Relaxed structures from a DFT study of interstitial Al in HfAl (Cmcm)

They can include metastable forms and reference structures, such as a clean host or a free molecule. Learned potentials proposed many of the starting structures, and made any amorphous part.

A periodic cell (48 Al and 48 Hf atoms), relaxed in r2SCAN:
96
Lattice="-9.7495 0 8.5434 -9.7495 0 -8.5434 0 -10.8201 -8.5434" pbc="T T T"
Al -11.374 -10.059 -13.883
Al -8.125 -10.059 -13.883
Hf -12.999 -9.056 -11.747
Hf -9.749 -9.056 -11.747
Hf -6.5 -9.056 -11.747
Al -9.749 -6.171 -11.747
Al -14.624 -10.059 -9.611
Al -11.374 -10.059 -9.611
Al -8.125 -10.059 -9.611
Al -4.875 -10.059 -9.611
Hf -14.624 -7.174 -9.611
Hf -11.374 -7.174 -9.611
Hf -8.125 -7.174 -9.611
Hf -4.875 -7.174 -9.611
Al -9.749 -4.649 -9.611
Hf -9.749 -1.764 -9.611
Hf -16.249 -9.056 -7.475
Hf -12.999 -9.056 -7.475
Hf -9.749 -9.056 -7.475
Hf -6.5 -9.056 -7.475
Hf -3.25 -9.056 -7.475
Al -16.249 -6.171 -7.475
Al -12.999 -6.171 -7.475
Al -9.749 -6.171 -7.475
Al -6.5 -6.171 -7.475
Al -3.25 -6.171 -7.475
Hf -11.374 -3.646 -7.475
Hf -8.125 -3.646 -7.475
Al -11.374 -0.761 -7.475
Al -8.125 -0.761 -7.475
Al -14.624 -10.059 -5.34
Al -11.374 -10.059 -5.34
Al -8.125 -10.059 -5.34
Al -4.875 -10.059 -5.34
Hf -17.874 -7.174 -5.34
Hf -14.624 -7.174 -5.34
Hf -11.374 -7.174 -5.34
Hf -8.125 -7.174 -5.34
Hf -4.875 -7.174 -5.34
Hf -1.625 -7.174 -5.34
Al -16.249 -4.649 -5.34
Al -12.999 -4.649 -5.34
Al -9.75 -4.649 -5.34
Al -6.5 -4.649 -5.34
Al -3.25 -4.649 -5.34
Hf -12.999 -1.764 -5.34
Hf -9.75 -1.764 -5.34
Hf -6.5 -1.764 -5.34
Hf -12.999 -9.056 -3.204
Hf -9.749 -9.056 -3.204
Hf -6.5 -9.056 -3.204
Al -16.249 -6.171 -3.204
Al -12.999 -6.171 -3.204
Al -9.749 -6.171 -3.204
Al -6.5 -6.171 -3.204
Al -3.25 -6.171 -3.204
Hf -17.874 -3.646 -3.204
Hf -14.624 -3.646 -3.204
Hf -11.375 -3.646 -3.204
Hf -8.125 -3.646 -3.204
Hf -4.875 -3.646 -3.204
Hf -1.625 -3.646 -3.204
Al -14.624 -0.761 -3.204
Al -11.374 -0.761 -3.204
Al -8.125 -0.761 -3.204
Al -4.875 -0.761 -3.204
Al -11.374 -10.059 -1.068
Al -8.125 -10.059 -1.068
Hf -11.374 -7.174 -1.068
Hf -8.125 -7.174 -1.068
Al -16.249 -4.649 -1.068
Al -12.999 -4.649 -1.068
Al -9.749 -4.649 -1.068
Al -6.5 -4.649 -1.068
Al -3.25 -4.649 -1.068
Hf -16.249 -1.764 -1.068
Hf -12.999 -1.764 -1.068
Hf -9.749 -1.764 -1.068
Hf -6.5 -1.764 -1.068
Hf -3.25 -1.764 -1.068
Hf -9.749 -9.056 1.068
Al -9.749 -6.171 1.068
Hf -14.624 -3.646 1.068
Hf -11.375 -3.646 1.068
Hf -8.125 -3.646 1.068
Hf -4.875 -3.646 1.068
Al -14.624 -0.761 1.068
Al -11.374 -0.761 1.068
Al -8.125 -0.761 1.068
Al -4.875 -0.761 1.068
Al -9.749 -4.649 3.204
Hf -12.999 -1.764 3.204
Hf -9.749 -1.764 3.204
Hf -6.5 -1.764 3.204
Al -11.374 -0.761 5.34
Al -8.125 -0.761 5.34

A periodic cell (49 Al and 48 Hf atoms), relaxed in r2SCAN:
97
Lattice="-9.7495 0 8.5434 -9.7495 0 -8.5434 0 -10.8201 -8.5434" pbc="T T T"
Al -11.428 -10.099 -13.905
Al -8.123 -9.988 -13.881
Hf -9.906 -9.208 -11.748
Hf -6.34 -9.207 -11.748
Hf -12.999 -9.059 -11.748
Al -8.124 -7.363 -11.747
Al -10.126 -6.078 -11.748
Hf -14.583 -7.175 -9.671
Al -14.611 -10.066 -9.615
Al -11.428 -10.099 -9.59
Al -4.819 -10.099 -9.59
Al -8.123 -9.988 -9.614
Al -9.789 -4.655 -9.572
Hf -9.749 -1.777 -9.616
Hf -11.387 -7.243 -9.543
Hf -4.86 -7.243 -9.543
Hf -8.123 -7.085 -9.22
Al -16.088 -6.141 -7.558
Hf -16.23 -9.058 -7.499
Hf -12.998 -9.055 -7.476
Hf -9.766 -9.058 -7.452
Hf -6.48 -9.058 -7.452
Hf -3.248 -9.055 -7.476
Al -12.998 -6.171 -7.476
Al -3.248 -6.171 -7.476
Hf -8.123 -3.703 -7.472
Al -11.353 -0.766 -7.48
Al -8.123 -0.782 -7.464
Al -9.908 -6.141 -7.394
Al -6.338 -6.141 -7.394
Hf -11.396 -3.626 -7.448
Hf -17.873 -7.085 -5.731
Al -14.568 -10.099 -5.362
Hf -14.609 -7.243 -5.409
Hf -8.123 -7.162 -5.39
Hf -1.637 -7.243 -5.409
Al -16.207 -4.655 -5.38
Hf -13.017 -1.784 -5.367
Al -11.385 -10.066 -5.337
Al -8.123 -10.075 -5.335
Al -4.862 -10.066 -5.337
Hf -11.413 -7.175 -5.281
Hf -4.833 -7.175 -5.281
Al -13.03 -4.662 -5.339
Al -3.216 -4.662 -5.339
Al -9.755 -4.63 -5.313
Al -6.492 -4.63 -5.313
Hf -9.753 -1.736 -5.308
Hf -6.493 -1.736 -5.308
Hf -12.997 -9.059 -3.204
Hf -9.749 -9.067 -3.204
Hf -6.498 -9.067 -3.204
Al -13.033 -6.168 -3.204
Al -9.712 -6.179 -3.204
Al -6.534 -6.179 -3.204
Al -3.213 -6.168 -3.204
Al -15.87 -6.078 -3.204
Hf -17.873 -3.743 -3.204
Hf -11.396 -3.673 -3.204
Hf -4.85 -3.673 -3.204
Hf -14.618 -3.584 -3.204
Hf -8.123 -3.614 -3.204
Hf -1.629 -3.583 -3.204
Al -11.45 -0.804 -3.204
Al -4.796 -0.804 -3.204
Al -14.615 -0.749 -3.204
Al -8.123 -0.729 -3.204
Al -11.384 -10.066 -1.072
Al -8.123 -10.075 -1.074
Hf -11.413 -7.175 -1.128
Al -13.03 -4.662 -1.07
Al -3.216 -4.662 -1.07
Al -9.755 -4.63 -1.095
Al -6.492 -4.63 -1.095
Hf -16.247 -1.777 -1.073
Hf -9.753 -1.736 -1.1
Hf -6.494 -1.736 -1.1
Hf -8.123 -7.162 -1.018
Al -16.207 -4.655 -1.028
Hf -13.017 -1.784 -1.042
Hf -3.23 -1.784 -1.042
Hf -9.766 -9.058 1.044
Al -9.908 -6.141 0.986
Hf -11.396 -3.626 1.04
Hf -4.85 -3.626 1.04
Hf -8.123 -3.703 1.064
Hf -14.6 -3.626 1.095
Al -14.643 -0.766 1.064
Al -11.353 -0.766 1.071
Al -8.123 -0.781 1.055
Al -4.893 -0.766 1.071
Al -9.789 -4.655 3.163
Hf -12.979 -1.784 3.177
Hf -9.749 -1.777 3.208
Hf -6.497 -1.777 3.207
Al -8.123 -0.802 5.339
Al -11.381 -0.749 5.339

A periodic cell (49 Al and 48 Hf atoms), relaxed in r2SCAN:
97
Lattice="-9.7495 0 8.5434 -9.7495 0 -8.5434 0 -10.8201 -8.5434" pbc="T T T"
Al -11.355 -10.066 -13.873
Al -8.125 -10.05 -13.889
Hf -12.981 -9.048 -11.767
Al -9.791 -6.177 -11.78
Hf -9.751 -9.055 -11.736
Hf -6.5 -9.055 -11.736
Al -11.383 -10.083 -9.605
Al -4.868 -10.083 -9.605
Al -14.548 -10.028 -9.605
Al -8.125 -10.03 -9.605
Hf -14.601 -7.159 -9.604
Hf -11.38 -7.248 -9.604
Hf -4.87 -7.248 -9.604
Hf -8.125 -7.089 -9.605
Al -10.128 -4.754 -9.605
Al -8.126 -3.468 -9.605
Hf -9.909 -1.624 -9.604
Hf -16.245 -9.096 -7.5
Hf -9.751 -9.055 -7.473
Hf -6.5 -9.055 -7.473
Al -16.243 -6.202 -7.496
Al -12.968 -6.17 -7.47
Al -3.283 -6.17 -7.47
Al -8.125 -0.844 -7.471
Hf -12.981 -9.048 -7.442
Hf -3.269 -9.048 -7.442
Al -9.791 -6.177 -7.429
Al -6.46 -6.177 -7.429
Hf -11.389 -3.589 -7.4
Al -11.43 -0.733 -7.447
Hf -8.125 -3.747 -7.078
Hf -14.602 -7.206 -5.361
Hf -1.649 -7.206 -5.361
Al -16.09 -4.69 -5.415
Al -14.645 -10.066 -5.329
Al -11.355 -10.066 -5.337
Al -8.125 -10.05 -5.321
Al -4.895 -10.066 -5.337
Hf -11.398 -7.206 -5.305
Hf -4.852 -7.206 -5.305
Hf -17.875 -7.128 -5.337
Hf -8.125 -7.128 -5.329
Al -13 -4.66 -5.333
Al -9.91 -4.69 -5.251
Al -6.34 -4.69 -5.251
Al -3.251 -4.66 -5.333
Hf -13 -1.778 -5.333
Hf -9.768 -1.774 -5.31
Hf -6.482 -1.774 -5.31
Hf -17.875 -3.748 -3.588
Hf -14.611 -3.589 -3.266
Hf -1.639 -3.589 -3.266
Hf -9.755 -9.096 -3.165
Hf -6.496 -9.096 -3.165
Hf -13.019 -9.048 -3.223
Al -16.209 -6.177 -3.237
Al -13.032 -6.17 -3.196
Al -9.757 -6.202 -3.17
Al -6.494 -6.202 -3.17
Al -3.219 -6.17 -3.196
Hf -8.125 -3.67 -3.247
Al -11.386 -0.766 -3.194
Al -8.125 -0.757 -3.192
Al -4.864 -0.766 -3.194
Al -14.57 -0.733 -3.219
Hf -11.415 -3.657 -3.138
Hf -4.835 -3.657 -3.138
Al -8.125 -10.103 -1.061
Al -11.453 -10.028 -1.061
Hf -11.399 -7.159 -1.061
Hf -8.125 -7.218 -1.061
Al -15.872 -4.753 -1.061
Al -13.035 -4.664 -1.061
Al -9.714 -4.653 -1.061
Al -6.536 -4.653 -1.061
Al -3.216 -4.664 -1.061
Hf -12.999 -1.773 -1.061
Hf -9.751 -1.765 -1.061
Hf -6.5 -1.765 -1.061
Hf -3.252 -1.773 -1.061
Hf -16.091 -1.625 -1.061
Hf -9.755 -9.096 1.043
Al -9.757 -6.202 1.048
Hf -11.415 -3.657 1.015
Hf -4.835 -3.657 1.015
Hf -8.125 -3.67 1.125
Hf -14.611 -3.589 1.143
Al -11.386 -0.766 1.071
Al -8.125 -0.757 1.069
Al -4.864 -0.766 1.071
Al -14.57 -0.733 1.097
Al -9.91 -4.69 3.128
Hf -13 -1.778 3.211
Hf -9.768 -1.774 3.187
Hf -6.482 -1.774 3.187
Al -8.125 -0.844 5.349
Al -11.43 -0.733 5.324

A periodic cell (49 Al and 48 Hf atoms), relaxed in r2SCAN:
97
Lattice="-9.7495 0 8.5434 -9.7495 0 -8.5434 0 -10.8201 -8.5434" pbc="T T T"
Al -8.048 -10.08 -13.898
Al -11.353 -9.969 -13.873
Hf -13.136 -9.186 -11.74
Hf -9.569 -9.189 -11.74
Hf -6.478 -9.04 -11.739
Al -11.351 -7.344 -11.739
Al -9.349 -6.058 -11.74
Hf -4.894 -7.156 -9.663
Al -14.657 -10.079 -9.582
Al -8.049 -10.08 -9.582
Al -11.353 -9.968 -9.607
Al -4.865 -10.046 -9.607
Al -9.686 -4.636 -9.564
Hf -9.728 -1.758 -9.609
Hf -14.617 -7.223 -9.535
Hf -8.09 -7.224 -9.535
Hf -11.354 -7.065 -9.211
Hf -16.228 -9.036 -7.468
Hf -6.479 -9.036 -7.468
Hf -3.247 -9.039 -7.491
Al -16.228 -6.152 -7.468
Al -6.479 -6.152 -7.468
Al -3.388 -6.122 -7.55
Hf -11.353 -3.685 -7.465
Al -11.353 -0.762 -7.456
Al -8.123 -0.747 -7.472
Hf -12.997 -9.039 -7.444
Hf -9.71 -9.039 -7.444
Al -13.139 -6.122 -7.386
Al -9.568 -6.122 -7.386
Hf -8.08 -3.607 -7.44
Hf -1.604 -7.066 -5.723
Al -4.908 -10.079 -5.354
Hf -17.839 -7.224 -5.401
Hf -4.868 -7.224 -5.401
Hf -11.353 -7.142 -5.382
Al -3.27 -4.636 -5.372
Hf -6.46 -1.765 -5.359
Al -11.354 -10.056 -5.327
Al -14.614 -10.046 -5.329
Al -8.092 -10.046 -5.329
Hf -14.644 -7.156 -5.273
Hf -8.063 -7.156 -5.273
Al -16.26 -4.643 -5.33
Al -12.985 -4.61 -5.305
Al -9.722 -4.61 -5.305
Al -6.447 -4.643 -5.331
Hf -12.983 -1.717 -5.301
Hf -9.724 -1.717 -5.3
Hf -12.979 -9.048 -3.196
Hf -9.728 -9.048 -3.196
Hf -6.479 -9.039 -3.196
Al -12.943 -6.16 -3.196
Al -9.764 -6.16 -3.196
Al -16.263 -6.149 -3.196
Al -6.443 -6.149 -3.196
Al -3.606 -6.06 -3.196
Hf -14.627 -3.653 -3.196
Hf -8.08 -3.654 -3.196
Hf -1.604 -3.724 -3.196
Hf -17.848 -3.564 -3.196
Hf -11.353 -3.595 -3.196
Hf -4.859 -3.565 -3.196
Al -14.679 -0.785 -3.196
Al -8.026 -0.786 -3.196
Al -11.354 -0.709 -3.196
Al -4.862 -0.73 -3.196
Al -11.353 -10.056 -1.065
Al -8.092 -10.046 -1.064
Hf -8.063 -7.155 -1.12
Al -16.26 -4.643 -1.062
Al -12.985 -4.61 -1.087
Al -9.722 -4.61 -1.087
Al -6.447 -4.643 -1.062
Hf -3.229 -1.758 -1.065
Hf -12.983 -1.717 -1.091
Hf -9.724 -1.717 -1.092
Hf -11.353 -7.142 -1.01
Al -3.271 -4.636 -1.02
Hf -16.246 -1.764 -1.034
Hf -6.46 -1.765 -1.034
Al -9.569 -6.122 0.994
Hf -14.627 -3.607 1.048
Hf -8.08 -3.607 1.048
Hf -9.71 -9.039 1.053
Hf -11.353 -3.685 1.072
Hf -4.877 -3.607 1.103
Al -11.353 -0.762 1.063
Al -14.583 -0.747 1.079
Al -8.123 -0.747 1.079
Al -4.834 -0.747 1.072
Al -9.688 -4.635 3.171
Hf -12.979 -1.758 3.215
Hf -9.727 -1.758 3.216
Hf -6.497 -1.764 3.185
Al -11.354 -0.783 5.347
Al -8.095 -0.729 5.347

A periodic cell (49 Al and 48 Hf atoms), relaxed in r2SCAN:
97
Lattice="-9.7495 0 8.5434 -9.7495 0 -8.5434 0 -10.8201 -8.5434" pbc="T T T"
Al -11.427 -10.071 -13.893
Al -8.138 -10.071 -13.886
Hf -9.764 -9.053 -11.78
Al -9.751 -6.175 -11.752
Hf -13.028 -9.101 -11.722
Hf -6.534 -9.059 -11.749
Al -14.657 -10.108 -9.618
Al -8.166 -10.088 -9.618
Al -11.33 -10.033 -9.618
Al -4.908 -10.035 -9.618
Hf -8.163 -7.253 -9.618
Hf -14.657 -7.223 -9.618
Hf -11.384 -7.164 -9.618
Hf -4.908 -7.094 -9.618
Al -6.911 -4.759 -9.618
Al -9.748 -4.669 -9.618
Hf -9.784 -1.778 -9.618
Hf -16.287 -9.101 -7.514
Hf -13.028 -9.101 -7.514
Hf -9.764 -9.053 -7.456
Hf -6.534 -9.059 -7.486
Hf -3.282 -9.059 -7.486
Al -16.289 -6.207 -7.509
Al -13.026 -6.207 -7.509
Al -9.751 -6.175 -7.483
Hf -11.367 -3.662 -7.541
Al -11.396 -0.771 -7.485
Al -8.213 -0.738 -7.46
Al -6.574 -6.182 -7.442
Al -3.242 -6.182 -7.442
Hf -8.172 -3.594 -7.413
Hf -4.908 -3.752 -7.09
Al -14.657 -10.055 -5.358
Hf -17.93 -7.21 -5.374
Hf -11.385 -7.21 -5.374
Al -16.442 -4.695 -5.428
Al -12.873 -4.695 -5.428
Hf -13.014 -1.779 -5.369
Al -11.427 -10.071 -5.342
Al -8.138 -10.071 -5.35
Al -4.908 -10.055 -5.334
Hf -8.181 -7.211 -5.318
Hf -1.635 -7.211 -5.318
Hf -14.658 -7.133 -5.35
Hf -4.908 -7.133 -5.342
Al -9.783 -4.665 -5.346
Al -6.693 -4.695 -5.264
Al -3.123 -4.695 -5.264
Hf -9.783 -1.782 -5.346
Hf -6.551 -1.779 -5.323
Hf -14.658 -3.752 -3.601
Al -16.323 -6.182 -3.25
Al -12.992 -6.182 -3.25
Hf -4.908 -3.675 -3.26
Hf -17.921 -3.594 -3.279
Hf -11.394 -3.594 -3.279
Hf -13.032 -9.059 -3.206
Hf -9.801 -9.053 -3.237
Hf -6.538 -9.101 -3.179
Al -9.815 -6.175 -3.209
Al -6.539 -6.207 -3.183
Al -3.277 -6.207 -3.183
Hf -8.198 -3.662 -3.151
Hf -1.618 -3.662 -3.151
Al -14.658 -0.849 -3.208
Al -8.169 -0.771 -3.207
Al -4.908 -0.762 -3.205
Al -11.353 -0.738 -3.232
Al -11.4 -10.088 -1.074
Al -8.235 -10.033 -1.074
Hf -11.402 -7.253 -1.075
Hf -8.181 -7.164 -1.074
Al -12.655 -4.759 -1.074
Al -9.818 -4.669 -1.074
Al -6.497 -4.657 -1.074
Al -3.319 -4.657 -1.074
Al -14.657 -3.474 -1.074
Hf -9.782 -1.778 -1.074
Hf -6.533 -1.77 -1.074
Hf -3.283 -1.77 -1.074
Hf -16.441 -1.629 -1.075
Hf -12.874 -1.629 -1.075
Hf -8.198 -3.662 1.002
Hf -9.801 -9.053 1.088
Al -9.815 -6.175 1.06
Hf -4.908 -3.675 1.111
Hf -11.394 -3.594 1.13
Al -14.658 -0.849 1.059
Al -8.169 -0.771 1.058
Al -4.908 -0.762 1.056
Al -11.353 -0.738 1.083
Al -9.783 -4.665 3.197
Hf -13.014 -1.779 3.221
Hf -9.783 -1.782 3.197
Hf -6.551 -1.779 3.174
Al -11.396 -0.771 5.337
Al -8.213 -0.738 5.311

A periodic cell (49 Al and 48 Hf atoms), relaxed in r2SCAN:
97
Lattice="-9.7495 0 8.5434 -9.7495 0 -8.5434 0 -10.8201 -8.5434" pbc="T T T"
Al -8.199 -10.079 -13.898
Al -11.382 -10.045 -13.872
Hf -6.677 -9.187 -11.74
Hf -13.018 -9.046 -11.74
Hf -9.77 -9.038 -11.739
Al -9.734 -6.147 -11.74
Hf -11.354 -7.154 -9.663
Al -14.644 -10.054 -9.609
Al -8.198 -10.079 -9.582
Al -11.383 -10.045 -9.607
Al -4.894 -9.967 -9.606
Hf -14.644 -7.141 -9.554
Al -9.737 -4.641 -9.605
Hf -9.751 -1.763 -9.578
Hf -8.158 -7.223 -9.535
Hf -4.894 -7.065 -9.212
Hf -16.287 -9.037 -7.491
Hf -13.001 -9.037 -7.491
Hf -9.769 -9.034 -7.468
Al -9.769 -6.151 -7.468
Al -12.859 -6.121 -7.55
Hf -11.371 -3.606 -7.495
Al -11.414 -0.746 -7.464
Al -8.124 -0.746 -7.472
Hf -6.538 -9.037 -7.444
Hf -3.251 -9.037 -7.444
Al -6.68 -6.121 -7.386
Al -3.109 -6.121 -7.386
Hf -8.167 -3.606 -7.44
Hf -14.644 -7.065 -5.723
Al -11.339 -10.079 -5.354
Hf -17.908 -7.223 -5.401
Hf -11.38 -7.223 -5.401
Hf -4.894 -7.141 -5.382
Al -16.309 -4.635 -5.372
Al -12.978 -4.635 -5.372
Hf -9.788 -1.764 -5.358
Al -4.894 -10.055 -5.327
Al -14.644 -9.967 -5.33
Al -8.156 -10.045 -5.329
Hf -8.184 -7.155 -5.273
Hf -1.604 -7.155 -5.273
Al -9.801 -4.641 -5.331
Al -6.526 -4.609 -5.305
Al -3.263 -4.609 -5.305
Hf -13.018 -1.757 -5.328
Hf -6.524 -1.716 -5.301
Hf -12.861 -9.187 -3.197
Hf -9.768 -9.038 -3.196
Hf -6.52 -9.046 -3.196
Al -14.643 -7.342 -3.195
Al -6.484 -6.159 -3.196
Al -3.305 -6.159 -3.196
Al -16.647 -6.057 -3.197
Al -12.64 -6.057 -3.197
Al -9.804 -6.147 -3.196
Hf -14.644 -3.722 -3.196
Hf -8.168 -3.652 -3.196
Hf -1.621 -3.652 -3.196
Hf -17.899 -3.563 -3.196
Hf -11.389 -3.563 -3.196
Hf -4.894 -3.594 -3.196
Al -14.644 -0.781 -3.196
Al -8.221 -0.783 -3.196
Al -11.386 -0.729 -3.196
Al -4.894 -0.708 -3.196
Al -8.155 -10.045 -1.064
Hf -8.184 -7.154 -1.12
Al -9.801 -4.641 -1.062
Al -6.526 -4.609 -1.087
Al -3.263 -4.609 -1.087
Hf -16.27 -1.757 -1.065
Hf -13.018 -1.757 -1.065
Hf -6.524 -1.716 -1.092
Hf -3.265 -1.716 -1.092
Al -11.34 -10.079 -1.039
Hf -11.38 -7.223 -0.992
Al -16.31 -4.635 -1.02
Al -12.978 -4.635 -1.021
Hf -9.787 -1.763 -1.034
Al -6.679 -6.121 0.993
Hf -8.167 -3.606 1.048
Hf -9.769 -9.034 1.075
Al -9.769 -6.151 1.075
Hf -14.644 -3.683 1.079
Hf -4.894 -3.683 1.072
Hf -11.371 -3.606 1.103
Al -14.644 -0.761 1.087
Al -4.894 -0.761 1.063
Al -11.414 -0.746 1.072
Al -8.124 -0.746 1.079
Al -9.737 -4.641 3.213
Hf -9.751 -1.764 3.185
Hf -6.52 -1.757 3.216
Hf -13.014 -1.716 3.243
Al -11.317 -0.783 5.347
Al -8.152 -0.729 5.347
